Relaxed structures: Fm-3m TiN(100) on P4/nmm PrOCl(001)

2 cells of TiN(100) on 1 of PrOCl(001), with [010] along [100]; the film is strained by −3.9% and −3.9% in the plane and +1.5% along its normal. The learned potential PET-MAD placed the film on the substrate, for up to three pairs of terminations. DFT then relaxed up to 6 Å on each side of the interface, with the rest of the substrate held and the rest of the film rigid, and the same atoms of each slab alone.

The interface (6 Cl, 12 N, 6 O, 6 Pr and 12 Ti atoms), relaxed in r2SCAN+rVV10:
42
Lattice="4.0679 0 0 0 4.0679 0 0 0 46.08" pbc="T T F"
Cl 2.034 0.002 6.81
Pr 0.004 2.033 8.234
O 0.006 0.001 9.463
O 2.038 2.034 9.461
Pr 2.035 0.001 10.684
Cl 0 2.034 12.058
Cl 2.034 0 13.805
Pr 0 2.034 15.134
O 0 0 16.333
O 2.034 2.034 16.333
Pr 2.034 0 17.532
Cl 0 2.034 18.861
Cl 2.034 0 20.609
Pr 4.067 2.035 21.942
O 4.066 0.002 23.15
O 2.032 2.036 23.15
Pr 2.032 0.002 24.345
Cl 4.064 2.038 25.724
N 4.059 0.009 28.361
N 2.025 2.043 28.361
Ti 4.059 2.043 28.439
Ti 2.025 0.009 28.524
N 2.025 0.009 30.497
N 4.059 2.043 30.507
Ti 4.059 0.009 30.596
Ti 2.025 2.043 30.595
Ti 2.025 0.009 32.661
N 4.059 0.009 32.737
N 2.025 2.043 32.737
Ti 4.059 2.043 32.655
N 2.026 0.008 34.835
N 4.06 2.042 34.835
Ti 4.059 0.009 34.864
Ti 2.025 2.043 34.864
Ti 2.022 0.007 36.971
N 4.058 0.007 36.99
N 2.024 2.041 36.99
Ti 4.056 2.041 36.971
Ti 4.058 0.007 39.009
Ti 2.024 2.041 39.009
N 2.025 0.009 39.237
N 4.059 2.043 39.237

The strained slab of Fm-3m TiN(100) alone (12 N and 12 Ti atoms), relaxed in r2SCAN+rVV10:
24
Lattice="4.0679 0 0 0 4.0679 0 0 0 24" pbc="T T F"
N 4.057 0.014 6.553
N 2.023 2.048 6.552
Ti 2.023 0.014 6.733
Ti 4.057 2.048 6.733
N 2.023 0.014 8.739
N 4.057 2.048 8.739
Ti 4.057 0.014 8.818
Ti 2.023 2.048 8.818
Ti 2.023 0.014 10.887
Ti 4.057 2.048 10.887
N 4.057 0.014 10.955
N 2.023 2.048 10.955
N 2.023 0.014 13.06
Ti 4.057 0.014 13.088
Ti 2.023 2.048 13.088
N 4.057 2.047 13.06
Ti 2.02 0.012 15.196
N 4.055 0.012 15.215
N 2.021 2.046 15.215
Ti 4.054 2.046 15.196
Ti 4.056 0.012 17.234
Ti 2.022 2.046 17.234
N 2.022 0.014 17.462
N 4.056 2.048 17.462
